Relaxed structures: amorphous SiO2/HfO2 with an oxide layer of 75% Al and 25% Be

Each slab has the added oxide between SiO2 below and HfO2 above. Learned potentials melted, quenched and relaxed it. DFT then relaxed only its middle, for up to 12 steps.

A slab (Al6Be2Hf24O107Si24), relaxed in r2SCAN:
163
Lattice="10.5 0 0 0 10.5 0 0 0 28" pbc="T T F"
O 4.412 6.795 5.156
O 7.144 5.593 5.257
O 6.762 8.245 5.295
O 9.366 8.758 5.304
O 7.743 0.365 5.49
O 1.712 7.989 5.486
O 9.973 4.476 5.738
O 1.966 5.513 5.692
Si 6.051 6.814 5.671
Si 2.872 6.86 5.877
Si 7.913 9.271 5.885
O 7.751 3.126 6.035
Si 8.308 4.665 6.061
Si 0.274 8.526 6.124
O 5.55 1.588 6.166
Si 7.18 1.645 6.365
Si 0.908 4.649 6.598
O 0.64 10.018 6.615
O 3.124 0.401 6.716
O 1.903 3.441 7.121
Si 4.538 0.977 7.284
O 5.881 6.712 7.283
O 10.245 7.582 7.324
O 8.402 5.485 7.458
O 3.268 7.054 7.454
O 7.734 9.245 7.533
Si 1.796 0.036 7.586
O 4.245 4.676 7.659
O 7.498 1.3 7.943
O 0.429 5.288 8.03
Si 4.544 6.226 8.041
Si 3.195 3.532 8.133
Si 9.655 6.299 8.109
O 5.365 10.351 8.134
O 4.045 2.17 8.241
O 1.057 1.199 8.481
Si 6.973 10.341 8.492
O 2.264 9.379 8.632
O 9.286 6.891 9.528
O 2.426 3.361 9.594
O 4.742 6.291 9.618
Si 1.614 1.956 9.825
O 7.262 10.199 10.061
Si 2.031 9.672 10.255
O 2.442 0.743 10.558
O 0.309 2.315 10.697
O 7.077 6.541 10.829
O 0.534 9.46 10.829
Si 5.527 6.144 11.026
Si 8.644 6.942 10.995
O 2.834 8.638 11.198
O 4.968 9.93 11.235
Si 6.467 0.003 11.45
O 8.941 8.367 11.712
O 5.211 4.779 11.814
O 9.317 5.816 11.872
O 4.936 7.326 11.935
O 6.375 1.506 12.025
Si 9.966 2.036 12.02
Si 4.226 8.737 11.985
O 8.77 3.073 12.139
Si 10.089 9.413 12.154
O 9.574 0.485 12.283
O 7.036 9.769 12.796
Al 8.743 4.614 12.883
O 2.517 4.43 13.07
O 0.521 2.434 13.297
Al 4.277 4.577 13.279
O 4.094 8.832 13.636
O 0.252 8.992 13.613
Si 1.233 3.892 13.811
Hf 6.823 0.894 13.911
O 10.269 4.706 14.031
O 4.732 6.027 14.225
O 7.739 5.19 14.275
Be 3.873 7.32 14.306
O 4.964 3.483 14.534
O 8.259 1.991 14.598
O 4.74 0.954 14.687
Al 3.764 9.951 15.003
O 2.104 10.311 15.029
Al 6.231 5.795 15.104
Si 0.674 9.588 15.118
O 2.662 7.36 15.167
Hf 10.095 2.169 15.328
O 1.501 3.397 15.303
O 10.057 0.22 15.4
Al 9.181 5.178 15.417
Si 4.741 2.32 15.611
O 6.952 10.163 15.558
O 6.553 7.4 15.728
Be 6.164 8.874 16.066
O 8.994 3.723 16.351
O 4.594 9.25 16.381
O 9.123 6.479 16.509
O 0.687 8.636 16.541
O 5.991 2.146 16.73
O 3.547 2.347 16.698
O 6.273 5.095 16.809
O 3.377 5.232 17.016
O 0.873 5.369 17.009
Hf 2.182 6.953 16.961
O 0.643 2.03 17.104
Hf 7.297 0.433 17.384
Hf 1.98 3.661 17.351
Al 7.376 3.728 17.598
Hf 7.431 6.947 17.582
O 6.696 8.933 17.692
O 9.083 10.397 18.017
O 8.159 2.191 18.138
O 3.611 7.402 18.325
O 8.164 5.053 18.495
Hf 10.021 5.642 18.537
Hf 10.38 8.943 18.51
Hf 4.729 9.067 18.499
O 3.612 0.191 18.624
Hf 4.54 1.933 18.634
Hf 4.69 5.317 18.553
Hf 10.043 1.722 18.676
O 8.947 7.544 18.782
O 3.361 3.599 18.944
O 0.971 7.205 18.945
O 6.086 0.436 19.023
O 0.539 3.713 19.008
O 5.973 3.663 18.954
O 0.792 0.158 19.149
O 5.983 6.91 19.061
O 4.861 1.953 20.731
O 10.115 1.952 20.707
O 4.861 5.452 20.73
O 10.114 5.45 20.707
O 4.86 8.951 20.731
O 10.114 8.951 20.707
O 2.143 1.945 20.916
O 7.388 1.954 20.915
O 2.142 5.447 20.913
O 7.387 5.452 20.915
O 2.143 8.947 20.916
O 7.386 8.953 20.917
Hf 1.029 0.196 21.195
Hf 6.273 0.203 21.212
Hf 1.029 3.696 21.192
Hf 6.273 3.702 21.213
Hf 1.028 7.197 21.192
Hf 6.273 7.201 21.212
Hf 3.608 1.946 22.314
Hf 8.865 1.951 22.295
Hf 3.607 5.446 22.312
Hf 8.865 5.45 22.294
Hf 3.609 8.946 22.314
Hf 8.864 8.95 22.294
O 2.46 0.196 22.735
O 4.904 0.2 22.686
O 7.717 0.204 22.73
O 10.156 0.201 22.662
O 2.461 3.696 22.73
O 4.904 3.7 22.688
O 7.719 3.703 22.731
O 10.159 3.698 22.663
O 2.461 7.196 22.73
O 4.904 7.197 22.687
O 7.719 7.201 22.729
O 10.158 7.201 22.661

A slab (Al6Be2Hf24O107Si24), relaxed in r2SCAN:
163
Lattice="10.5 0 0 0 10.5 0 0 0 28" pbc="T T F"
O 4.008 6.889 5.22
O 1.86 5.415 5.346
O 0.987 2.714 5.358
O 1.375 8.033 5.404
O 0.278 0.039 5.551
O 5.607 4.732 5.59
O 6.736 7.254 5.605
Si 2.464 6.873 5.817
O 9.162 8.438 5.758
O 5.872 1.86 5.941
Si 5.41 6.345 5.914
Si 0.933 4.253 5.98
O 9.908 4.815 6.085
Si 0.179 8.973 6.057
Si 1.073 1.298 6.21
O 6.916 9.828 6.204
O 2.594 0.757 6.431
Si 6.163 3.413 6.408
O 7.766 3.491 6.426
Si 7.649 8.38 6.396
Si 6.219 0.589 6.938
Si 8.824 4.387 7.226
O 2.664 7.051 7.437
O 1.383 4.031 7.509
O 5.21 6.527 7.513
O 4.829 0.07 7.634
O 0.527 1.597 7.74
O 0.377 8.959 7.655
Si 3.307 0.58 7.886
O 5.564 3.476 7.908
O 8.032 5.595 7.906
O 7.77 8.082 8.006
O 7.292 1.156 8.05
Si 3.836 6.4 8.364
O 3.392 2.081 8.508
Si 0.557 3.048 8.488
O 9.531 3.603 8.466
O 3.46 4.846 8.486
Si 4.21 3.451 8.772
O 2.446 10.055 8.848
Si 7.958 6.811 8.99
Si 1.05 9.27 9.088
Si 7.465 1.302 9.669
O 4.036 7 9.81
O 1.191 2.983 9.946
O 9.31 6.648 9.917
O 6.717 6.943 10.031
O 1.084 7.881 9.98
O 0.209 10.327 9.986
O 8.852 1.897 10.288
O 6.476 2.436 10.321
O 7.207 10.369 10.287
O 4.293 3.496 10.402
Si 5.304 7.37 10.744
Si 0.195 6.764 10.772
O 1.126 5.423 10.976
O 5.008 8.953 10.961
Si 5.184 2.484 11.269
Si 1.075 3.817 11.32
O 4.779 0.951 11.475
Be 7.656 9.694 11.496
O 9.113 9.148 11.606
Si 10.452 10.18 11.565
Si 9.114 2.275 11.855
O 10.091 3.563 11.918
O 2.312 3.308 12.241
O 5.279 6.693 12.168
Si 5.06 10.018 12.158
O 1.166 9.512 12.348
O 9.996 0.999 12.371
O 10.374 7.027 12.399
O 7.797 2.411 12.767
Be 9.397 8.174 12.759
O 6.639 9.723 12.756
O 5.005 3.075 12.858
Si 3.452 3.683 13.363
O 3.38 5.309 13.433
O 4.016 9.939 13.361
Al 4.352 6.811 13.611
Al 2.365 9.427 13.637
O 2.779 7.69 13.745
Hf 1.398 6.107 14.029
O 8.916 8.933 14.048
Al 6.715 2.477 14.116
O 0.705 4.347 14.394
Al 7.336 9.71 14.435
O 3.116 3.152 14.811
O 6.744 0.84 14.901
O 5.467 7.2 14.857
O 1.26 10.104 14.899
Al 10.36 9.059 15.042
O 0.37 7.407 15.156
O 6.672 3.692 15.256
O 2.244 5.711 16.006
Hf 1.528 3.582 16.061
O 7.14 9.102 16.11
O 2.412 1.725 16.632
O 9.829 9.475 16.628
O 10.382 2.094 16.706
Hf 5.934 7.425 16.712
O 4.706 9.14 16.782
Hf 6.014 0.26 16.924
O 5.235 2.123 16.91
Al 6.114 3.752 16.893
O 10.286 5.343 16.919
O 5.36 5.408 16.949
Hf 1.091 0.304 17.074
Hf 1.046 6.96 17.114
O 1.844 8.871 17.09
O 7.705 3.73 17.812
O 7.753 7.176 17.777
O 2.55 3.873 17.926
O 7.697 0.399 18.015
Hf 3.638 2.034 18.244
Hf 9.078 2.11 18.221
Hf 8.755 9.025 18.188
Hf 3.824 5.412 18.283
Hf 8.906 5.397 18.25
Hf 3.429 8.954 18.352
O 2.503 6.964 18.498
O 2.45 0.286 18.616
O 4.964 0.261 18.724
O 10.189 0.295 18.725
O 4.975 7.346 18.663
O 10.138 7.371 18.67
O 4.972 3.726 18.8
O 10.066 3.74 18.855
O 3.78 2.013 20.39
O 9.031 2.016 20.378
O 3.78 5.512 20.39
O 9.034 5.518 20.375
O 3.776 9.02 20.39
O 9.03 9.027 20.376
O 1.062 2.017 20.581
O 6.308 2.014 20.584
O 1.063 5.514 20.578
O 6.308 5.517 20.576
O 1.06 9.019 20.583
O 6.306 9.017 20.577
Hf 5.192 0.266 20.873
Hf 10.446 0.269 20.863
Hf 5.195 3.765 20.87
Hf 10.448 3.765 20.861
Hf 5.194 7.266 20.87
Hf 10.45 7.266 20.859
Hf 2.532 2.014 21.976
Hf 7.786 2.015 21.966
Hf 2.531 5.512 21.974
Hf 7.785 5.517 21.96
Hf 2.53 9.016 21.976
Hf 7.783 9.017 21.962
O 9.079 0.269 22.339
O 3.828 3.761 22.346
O 9.079 3.768 22.331
O 3.829 7.264 22.346
O 9.081 7.269 22.328
O 1.384 0.267 22.397
O 3.828 0.265 22.351
O 6.638 0.264 22.395
O 1.384 3.766 22.397
O 6.639 3.769 22.391
O 1.387 7.263 22.392
O 6.64 7.268 22.39

A slab (Al6Be2Hf24O107Si24), relaxed in r2SCAN:
163
Lattice="10.5 0 0 0 10.5 0 0 0 28" pbc="T T F"
O 7.545 0.778 5.107
O 10.329 0.141 5.223
O 1.851 8.677 5.335
O 4.796 1.503 5.451
O 2.276 0.732 5.601
O 6.737 3.185 5.619
O 2.401 5.958 5.553
Si 8.825 0.057 5.836
O 4.416 7.71 5.837
O 8.548 8.969 5.831
Si 6.364 1.635 5.864
Si 1.202 10.078 5.929
O 6.147 5.694 6.031
Si 2.773 7.508 5.989
O 2.776 3.269 6.111
Si 3.366 1.736 6.218
Si 2.027 4.667 6.521
O 0.393 4.509 6.567
Si 6.69 4.343 6.732
O 9.346 6.672 6.772
Si 5.548 6.995 6.793
Si 8.456 7.984 7.097
O 8.212 4.478 7.275
O 6.854 7.806 7.305
O 8.913 0.657 7.368
O 6.475 1.238 7.447
Si 9.656 5.201 7.383
O 0.888 9.844 7.519
O 2.497 7.604 7.588
O 3.584 1.217 7.734
O 5.593 3.934 7.874
O 2.55 5.073 8.009
O 4.798 6.534 8.153
Si 7.773 1.135 8.43
O 9.142 8.653 8.401
Si 3.217 6.475 8.499
Si 0.05 9.358 8.821
O 10.115 5.268 8.93
O 8.24 2.48 9.192
Si 3.912 0.964 9.288
O 0.372 2.75 9.531
Si 5.396 3.661 9.504
O 0.804 8.083 9.542
O 4.768 10.094 9.543
O 7.323 0.199 9.645
O 4.883 2.18 9.735
O 10.362 0.042 9.821
O 2.578 0.977 10.142
Si 0.078 4.215 10.073
O 4.227 4.679 10.059
O 2.979 6.878 10.186
Al 0.92 1.311 10.262
Si 6.116 10.034 10.486
O 6.639 3.828 10.558
Si 8.117 3.157 10.671
Si 1.578 7.802 10.878
O 9.205 4.318 10.959
O 1.34 4.527 11.012
O 6.666 8.654 10.984
Si 4.182 5.882 11.119
O 5.581 6.46 11.362
O 2.009 9.141 11.648
O 5.654 0.379 11.847
O 8.56 2.152 11.892
O 0.767 6.846 11.976
O 0.517 1.006 12.097
Al 6.492 7.576 12.333
O 9.987 9.107 12.396
Al 1.627 5.318 12.468
O 3.339 5.787 12.492
Si 0.852 9.902 12.599
Al 9.666 7.513 12.929
Si 9.763 1.828 12.961
O 8.012 7.131 13.057
Si 5.377 10.43 13.364
O 3.858 3.387 13.475
O 5.83 8.883 13.567
O 0.128 2.952 13.751
O 3.906 0.318 13.967
O 9.121 0.864 14.028
O 5.598 6.471 14.039
O 1.378 9.909 14.075
O 1.624 5.089 14.184
O 6.198 0.949 14.388
Hf 4.159 5.211 14.547
O 10.329 7.219 14.557
Hf 4.342 2.251 14.891
Be 2.558 10.463 14.853
Al 7.795 0.49 15.018
O 5.76 3.719 15.202
O 7.987 9.211 15.192
Hf 6.458 7.745 15.329
Hf 1.359 3.271 15.359
Al 1.075 6.29 15.416
O 2.867 6.881 15.533
O 2.379 1.452 15.596
O 3.232 3.845 15.875
Hf 9.655 8.515 16.067
O 2.635 9.615 16.296
O 0.442 4.908 16.369
O 5.319 5.94 16.517
O 7.968 6.867 16.54
O 5.411 8.993 16.473
O 10.459 10.224 16.498
O 7.855 1.112 16.627
Si 2.509 8.053 16.647
O 0.945 7.579 16.818
Hf 6.492 4.174 16.989
O 0.813 2.565 17.281
O 8.413 3.722 17.288
Hf 1.384 0.632 17.522
O 8.813 8.809 17.946
O 5.22 3.151 17.978
Hf 10.123 4.11 17.966
O 3.387 7.926 18.033
Hf 8.371 0.24 18.225
Hf 4.748 6.471 18.336
Hf 4.837 9.624 18.295
Hf 8.008 7.076 18.555
O 3.081 0.227 18.707
O 6.567 5.467 18.802
O 6.124 7.948 18.765
O 6.427 0.204 18.873
O 10.191 0.677 18.883
O 3.413 5.091 18.858
O 9.703 5.836 18.852
Be 4.35 3.822 19.013
O 4.733 4.05 20.525
O 1.232 4.05 20.528
O 8.235 4.052 20.523
O 1.225 9.301 20.52
O 4.734 9.3 20.52
O 8.244 9.302 20.52
O 1.232 1.328 20.715
O 4.733 1.325 20.716
O 8.235 1.328 20.712
O 1.23 6.576 20.716
O 4.732 6.575 20.717
O 8.233 6.578 20.712
Hf 2.98 0.214 21.003
Hf 6.486 0.213 21.002
Hf 9.983 0.209 21.005
Hf 2.98 5.461 21.01
Hf 6.483 5.462 21.007
Hf 9.981 5.459 21.008
Hf 1.232 2.794 22.11
Hf 4.734 2.797 22.107
Hf 8.235 2.795 22.105
Hf 1.229 8.048 22.104
Hf 4.733 8.047 22.104
Hf 8.235 8.047 22.103
O 2.982 1.648 22.531
O 6.484 1.648 22.53
O 9.983 1.644 22.533
O 2.983 4.09 22.483
O 6.484 4.089 22.478
O 9.979 4.087 22.482
O 2.981 6.901 22.532
O 6.483 6.9 22.53
O 9.98 6.896 22.532
O 2.979 9.341 22.472
O 6.485 9.34 22.472
O 9.983 9.339 22.483

A slab (Al6Be2Hf24O107Si24), relaxed in r2SCAN:
163
Lattice="10.5 0 0 0 10.5 0 0 0 28" pbc="T T F"
O 6.318 6.711 5.13
O 3.939 5.173 5.153
O 8.316 8.392 5.308
O 9.181 1.003 5.45
O 1.421 1.264 5.384
O 1.202 4.577 5.448
O 3.978 0.631 5.585
O 8.992 4.563 5.646
O 5.67 9.144 5.617
O 0.269 9.429 5.585
O 10.44 6.802 5.656
O 6.534 1.057 5.809
Si 5.37 5.598 5.822
Si 6.825 8.054 5.891
Si 0.126 0.5 5.967
O 6.305 4.277 5.978
Si 2.709 4.539 6.041
Si 9.786 8.22 6.015
Si 10.389 5.257 6.129
Si 5.329 0.082 6.259
Si 2.78 1.459 6.253
O 3.137 3.019 6.338
Si 7.97 1.132 6.531
Si 7.769 4.099 6.636
O 8.038 2.604 7.167
O 4.993 6.322 7.222
O 2.613 5.385 7.425
O 7.034 8.044 7.52
O 0.086 0.824 7.58
O 9.595 8.329 7.63
O 8.042 10.459 7.643
O 2.591 0.856 7.754
O 10.423 5.112 7.763
O 5.168 0.045 7.882
O 7.86 4.992 7.986
Si 8.206 8.943 8.209
Si 3.793 6.082 8.265
Si 1.27 0.757 8.681
Si 9.235 4.966 8.855
O 3.523 7.456 9.021
O 4.209 4.851 9.281
Si 4.925 0.502 9.423
O 4.509 2.082 9.482
O 9.394 3.533 9.574
O 1.057 10.002 9.615
O 1.124 2.089 9.672
O 8.116 8.564 9.789
O 9.319 6.21 9.867
O 3.763 9.965 9.944
Si 4.689 3.567 10.152
Si 3.605 8.388 10.326
O 6.176 0.216 10.417
Si 0.082 3.021 10.531
O 6.27 3.762 10.489
Si 8.204 7.158 10.608
O 6.857 6.285 10.768
O 2.149 8.244 11.047
Si 1.21 9.533 11.14
O 0.636 4.296 11.36
O 4.733 7.962 11.392
O 3.856 3.592 11.555
Si 6.835 4.838 11.571
O 9.946 1.993 11.687
O 10.29 9.336 11.771
Si 6.551 0.093 12.019
O 8.322 4.537 12.116
O 8.856 7.167 12.106
O 1.823 0.186 12.244
O 7.568 9.389 12.402
O 7.218 1.472 12.473
Hf 10.015 5.405 12.639
Be 8.674 1.522 12.672
O 5.805 4.834 12.815
O 5.203 10.107 12.838
Al 0.526 1.276 12.871
Si 4.743 8.532 12.936
Si 4.306 4.219 12.996
Hf 9.204 8.801 13.322
O 3.194 8.572 13.433
O 3.354 5.408 13.524
O 9.578 0.674 13.718
Al 2.382 9.986 13.862
O 1.445 2.156 14.022
O 10.463 7.076 13.984
O 5.345 7.517 14.018
O 4.322 3.044 14.114
O 10.202 4.215 14.133
Al 3.981 6.57 14.645
O 0.835 9.535 14.576
Al 3.027 2.178 14.793
O 3.246 0.434 15.059
Be 10.009 0.012 15.229
Al 0.97 7.834 15.211
O 8.862 9.243 15.348
Hf 0.344 3.232 15.638
O 2.589 7.282 15.639
O 2.441 3.083 16.198
O 4.558 5.666 16.161
O 10.459 1.104 16.324
O 8.934 3.023 16.391
O 8.087 6.191 16.516
O 0.232 8.183 16.789
O 4.721 1.794 16.903
O 0.197 4.851 16.907
Hf 8.645 7.964 16.983
O 4.658 8.718 17.019
Hf 3.826 10.476 17.013
Hf 4.149 3.872 17.114
Hf 8.279 4.49 17.461
Hf 3.618 6.946 17.485
O 6.465 3.758 17.607
O 7.652 1.194 18.044
Hf 9.489 1.612 18.044
O 2.77 5.071 17.979
O 2.188 10.182 17.965
O 7.292 8.682 18.095
Hf 5.92 1.921 18.56
Hf 0.884 5.58 18.588
Hf 0.814 8.948 18.57
O 1.994 7.295 18.657
Al 5.709 8.757 18.751
O 9.546 3.551 18.926
O 9.848 7.024 18.863
O 9.902 10.36 18.945
O 4.964 10.49 18.869
O 4.433 3.317 19.014
O 4.811 7.216 19.027
O 0.598 1.77 20.637
O 5.848 1.77 20.639
O 0.599 5.279 20.635
O 5.849 5.275 20.639
O 0.6 8.777 20.636
O 5.849 8.776 20.639
O 3.321 1.78 20.833
O 8.57 1.781 20.833
O 3.321 5.279 20.834
O 8.57 5.279 20.831
O 3.321 8.778 20.832
O 8.572 8.778 20.832
Hf 4.437 0.029 21.122
Hf 9.687 0.029 21.12
Hf 4.435 3.53 21.125
Hf 9.684 3.531 21.122
Hf 4.436 7.03 21.122
Hf 9.687 7.029 21.12
Hf 1.85 1.776 22.221
Hf 7.101 1.777 22.223
Hf 1.85 5.278 22.221
Hf 7.101 5.278 22.223
Hf 1.85 8.778 22.221
Hf 7.102 8.777 22.223
O 0.557 0.029 22.593
O 2.998 0.028 22.646
O 5.808 0.03 22.595
O 8.249 0.028 22.645
O 0.558 3.53 22.591
O 2.998 3.528 22.649
O 5.808 3.528 22.597
O 8.249 3.53 22.649
O 0.557 7.03 22.593
O 2.998 7.028 22.647
O 5.808 7.032 22.595
O 8.25 7.027 22.647

A slab (Al6Be2Hf24O107Si24), relaxed in r2SCAN:
163
Lattice="10.5 0 0 0 10.5 0 0 0 28" pbc="T T F"
O 1.486 5.811 5.035
O 1.448 0.438 5.328
O 2.027 2.975 5.29
O 0.643 8.482 5.391
O 9.312 0.175 5.709
O 3.98 1.221 5.706
Si 1.259 4.335 5.748
O 10.128 4.132 5.787
O 6.756 0.891 5.871
Si 1.515 7.2 5.944
Si 2.407 1.551 6.024
O 5.111 9.277 5.952
Si 0.287 9.986 5.95
O 3.102 7.544 6.157
Si 5.26 0.381 6.277
Si 8.188 0.898 6.683
Si 4.492 8.036 6.835
O 8.543 2.497 7.01
Si 9.067 4.085 7.043
O 7.865 5.227 6.964
O 5.612 6.841 7.031
O 1.867 4.511 7.251
O 0.76 6.857 7.35
O 0.387 9.993 7.574
O 2.063 1.444 7.654
Si 6.961 6.324 7.83
O 5.217 0.581 7.877
O 8.077 10.421 8.029
Si 0.943 5.465 8.171
O 10.018 4.666 8.294
O 7.754 7.709 8.262
O 4.125 8.691 8.292
Si 0.948 0.635 8.575
Si 7.711 9.149 8.941
Si 4.861 9.972 8.985
O 10.152 1.466 9.1
O 6.654 5.672 9.258
O 1.759 5.753 9.515
O 6.263 9.416 9.588
O 1.62 0.262 9.97
O 8.77 9.028 10.158
O 7.852 1.938 10.262
O 4.077 10.393 10.322
Si 9.446 1.731 10.524
Si 6.79 5.683 10.879
Si 1.566 6.238 11.04
Si 2.743 0.334 11.129
O 1.249 7.824 11.086
O 7.401 4.215 11.231
O 10.217 2.916 11.262
O 5.471 2.458 11.526
Si 7.039 2.689 11.458
O 5.336 5.868 11.459
O 0.255 5.456 11.551
O 9.401 0.53 11.667
O 7.835 6.638 11.68
Si 8.791 9.49 11.668
O 3.078 1.714 11.901
O 2.761 6.018 12.052
Si 0.122 4.054 12.335
O 2.129 9.889 12.289
Si 1.114 8.648 12.469
O 7.391 9.782 12.504
O 9.956 8.841 12.577
Si 4.475 1.968 12.735
Al 4.302 6.464 12.653
O 7.698 2.122 12.884
Be 8.153 0.628 13.168
O 1.417 3.655 13.158
Al 8.338 5.901 13.195
O 5.019 0.563 13.278
O 9.366 4.414 13.291
O 4.846 8.029 13.339
Al 5.787 9.548 13.479
O 4.359 3.136 13.892
O 7.133 4.784 13.917
O 1.275 8.118 13.97
Al 8.219 3.301 14.209
O 4.227 5.756 14.289
O 8.938 7.064 14.299
O 8.788 10.437 14.448
Hf 2.585 4.231 14.604
O 9.616 2.412 14.853
Hf 10.043 8.428 14.998
Hf 5.669 4.512 15.247
Al 4.961 7.58 15.17
O 5.913 9.195 15.21
O 6.937 2.764 15.407
O 1.593 5.707 15.394
Si 9.559 0.961 15.46
O 6.238 6.472 15.69
O 0.366 0.046 15.765
O 2.189 2.84 15.958
O 3.972 4.699 16.643
O 3.858 7.639 16.629
Be 6.263 9.67 16.634
O 1.117 8.254 16.687
O 8.987 7.976 16.803
O 8.694 1.03 16.864
O 8.969 5.031 16.891
Al 1.603 9.983 16.925
O 2.98 0.504 16.999
Hf 2.158 6.413 17.098
O 6.497 4.41 17.199
O 5.984 0.597 17.261
Hf 7.501 6.477 17.283
Hf 7.11 2.397 17.38
Si 1.929 2.987 17.526
O 6.39 8.488 17.63
O 1.45 4.513 17.81
O 0.594 2.249 18.048
Hf 4.309 0.951 18.361
Hf 4.833 4.568 18.47
Hf 10.008 4.773 18.475
O 0.625 6.54 18.547
Hf 4.738 7.882 18.53
Hf 10.039 8.219 18.491
O 0.68 9.976 18.467
Hf 9.746 0.921 18.626
O 5.588 2.647 18.678
O 3.113 2.745 18.691
O 5.964 6.244 18.722
O 8.55 2.745 18.909
O 3.402 6.241 18.914
O 8.661 6.37 19.039
O 3.753 9.632 19.046
O 8.665 9.74 19.064
O 4.526 1.003 20.647
O 9.773 1.013 20.635
O 4.53 4.506 20.645
O 9.775 4.51 20.639
O 9.777 8.007 20.64
O 4.53 7.998 20.65
O 1.999 0.998 20.831
O 7.245 1.013 20.839
O 1.999 4.498 20.833
O 7.248 4.515 20.844
O 2.003 7.997 20.838
O 7.248 8.01 20.842
Hf 3.116 2.75 21.124
Hf 8.361 2.763 21.124
Hf 3.118 6.246 21.128
Hf 8.363 6.262 21.128
Hf 3.116 9.749 21.13
Hf 8.361 9.762 21.122
Hf 0.526 1.001 22.219
Hf 5.777 1.008 22.233
Hf 0.527 4.498 22.223
Hf 5.777 4.508 22.235
Hf 0.528 7.999 22.224
Hf 5.779 8.005 22.237
O 1.675 2.747 22.646
O 4.483 2.758 22.602
O 9.733 2.758 22.595
O 1.672 6.245 22.647
O 4.48 6.25 22.61
O 9.731 6.256 22.601
O 1.671 9.748 22.647
O 4.48 9.755 22.608
O 9.73 9.762 22.593
O 6.926 2.759 22.655
O 6.925 6.262 22.661
O 6.923 9.759 22.652

A slab (Al6Be2Hf24O107Si24), relaxed in r2SCAN:
163
Lattice="10.5 0 0 0 10.5 0 0 0 28" pbc="T T F"
O 3.78 10.468 5.049
O 1.109 0.936 5.128
O 9.047 0.356 5.338
O 6.567 9.819 5.308
O 8.426 7.992 5.466
Si 2.573 0.771 5.809
Si 8.095 9.594 5.84
Si 10.237 1.318 5.963
O 10.096 2.97 5.973
O 6.473 6.124 5.965
Si 5.128 10.182 5.973
O 3.135 2.263 6.147
O 8.878 5.301 6.212
Si 7.968 6.648 6.322
O 5.051 3.951 6.492
O 5.435 1.147 6.655
Si 4.541 2.48 6.943
Si 9.962 4.317 6.935
O 4.681 8.892 6.858
Si 5.628 5.337 7.115
O 0.673 5.413 7.215
O 2.347 10.496 7.244
O 10.433 0.871 7.517
O 8.275 9.634 7.453
O 2.32 7.533 7.633
O 4.578 6.407 7.723
O 7.896 7.128 7.891
Si 3.906 7.888 7.872
Si 0.96 6.769 8.108
O 10.276 7.886 8.096
Si 1.273 0.52 8.348
O 6.603 4.826 8.314
O 9.624 3.639 8.382
Si 8.754 8.41 8.404
O 4.354 2.448 8.55
O 1.424 1.902 9.151
O 4.011 8.61 9.288
O 1.47 9.82 9.424
Si 7.257 5.227 9.75
O 1.362 6.486 9.719
O 8.888 5.63 9.826
Si 9.433 4.086 9.905
O 8.374 8.843 9.871
Si 4.047 2.048 10.122
Si 2.948 9.531 10.097
O 3.68 0.454 10.297
O 7.839 3.64 10.346
O 8.122 0.935 10.702
Si 1.262 2.327 10.724
O 6.354 6.058 10.723
O 0.15 3.571 10.795
O 5.397 2.396 10.901
O 2.819 2.824 10.927
Si 7.932 9.88 11.027
Al 7.08 2.224 11.169
Si 1.747 7.108 11.195
O 2.558 8.538 11.311
O 6.356 9.745 11.438
O 0.714 1.141 11.634
O 0.327 7.537 11.852
O 2.65 6.067 12.07
Be 6.782 6.521 12.122
O 8.875 9.343 12.234
Be 1.055 0.382 12.88
O 7.01 2.501 12.944
O 7.612 5.498 12.921
Si 9.985 8.413 12.9
O 6.587 7.739 12.987
Si 6.012 9.213 12.956
O 3.897 4.021 13.435
O 2.438 0.504 13.46
Si 3.189 5.574 13.54
O 4.519 9.262 13.472
Al 5.636 3.578 13.683
O 0.339 9.549 13.774
O 9.483 7.292 13.946
O 6.822 10.329 13.898
O 1.125 2.856 14.053
Si 6.697 1.383 14.21
Si 8.431 6.068 14.175
O 4.444 6.368 14.189
O 5.146 1.97 14.333
Hf 2.97 2.245 14.491
O 1.89 5.591 14.505
Al 3.263 9.786 14.469
O 9.193 4.774 14.843
O 6.308 4.37 15.091
Al 5.816 6.069 15.25
O 7.618 1.871 15.403
Hf 0.686 4.22 15.36
O 7.495 6.753 15.377
O 2.326 8.549 15.428
Al 0.653 9.273 15.559
O 3.392 0.605 15.658
O 2.531 3.468 16.097
Hf 8.055 3.556 16.376
O 9.926 8.575 16.639
O 0.943 0.06 16.722
O 10.012 2.95 16.718
O 5.031 6.258 16.81
O 10.326 5.726 16.984
Hf 3.287 7.452 17.115
O 4.491 9.133 17.088
Hf 8.738 7.022 17.304
O 7.597 5.336 17.549
Hf 3.002 0.196 17.59
O 3.932 2.104 17.674
O 2.507 5.674 17.747
Al 3.175 3.792 17.772
O 7.074 2.983 17.944
O 6.723 0.304 18.245
O 2.102 8.609 18.205
O 7.103 7.653 18.412
Hf 0.28 9.44 18.508
Hf 0.158 2.148 18.573
Hf 5.89 5.809 18.596
Hf 5.66 1.922 18.667
O 1.681 3.542 18.69
Hf 0.686 5.369 18.721
Hf 5.775 9.18 18.65
O 1.586 0.669 18.946
O 4.589 4.17 18.931
O 9.873 7.403 19.025
O 9.548 0.468 19.078
O 4.496 7.349 19.068
O 4.351 0.2 19.205
O 9.747 3.949 19.174
O 0.358 5.675 20.75
O 0.355 2.179 20.751
O 5.608 2.18 20.757
O 5.607 5.681 20.758
O 0.357 9.177 20.751
O 5.61 9.176 20.756
O 8.328 2.18 20.945
O 8.33 5.683 20.945
O 8.332 9.18 20.945
O 3.082 2.182 20.953
O 3.08 5.683 20.952
O 3.08 9.184 20.953
Hf 4.196 0.432 21.245
Hf 9.445 0.432 21.233
Hf 4.196 3.934 21.242
Hf 9.445 3.931 21.231
Hf 4.194 7.434 21.244
Hf 9.446 7.431 21.232
Hf 1.609 2.181 22.338
Hf 6.862 2.179 22.339
Hf 1.608 5.679 22.338
Hf 6.863 5.681 22.339
Hf 1.607 9.18 22.339
Hf 6.864 9.178 22.339
O 0.316 0.431 22.706
O 5.57 0.43 22.714
O 0.315 3.932 22.706
O 5.569 3.934 22.714
O 0.315 7.431 22.706
O 5.568 7.436 22.714
O 2.756 0.432 22.768
O 8.011 0.43 22.761
O 2.757 3.932 22.766
O 8.009 3.931 22.758
O 2.754 7.431 22.767
O 8.011 7.429 22.762
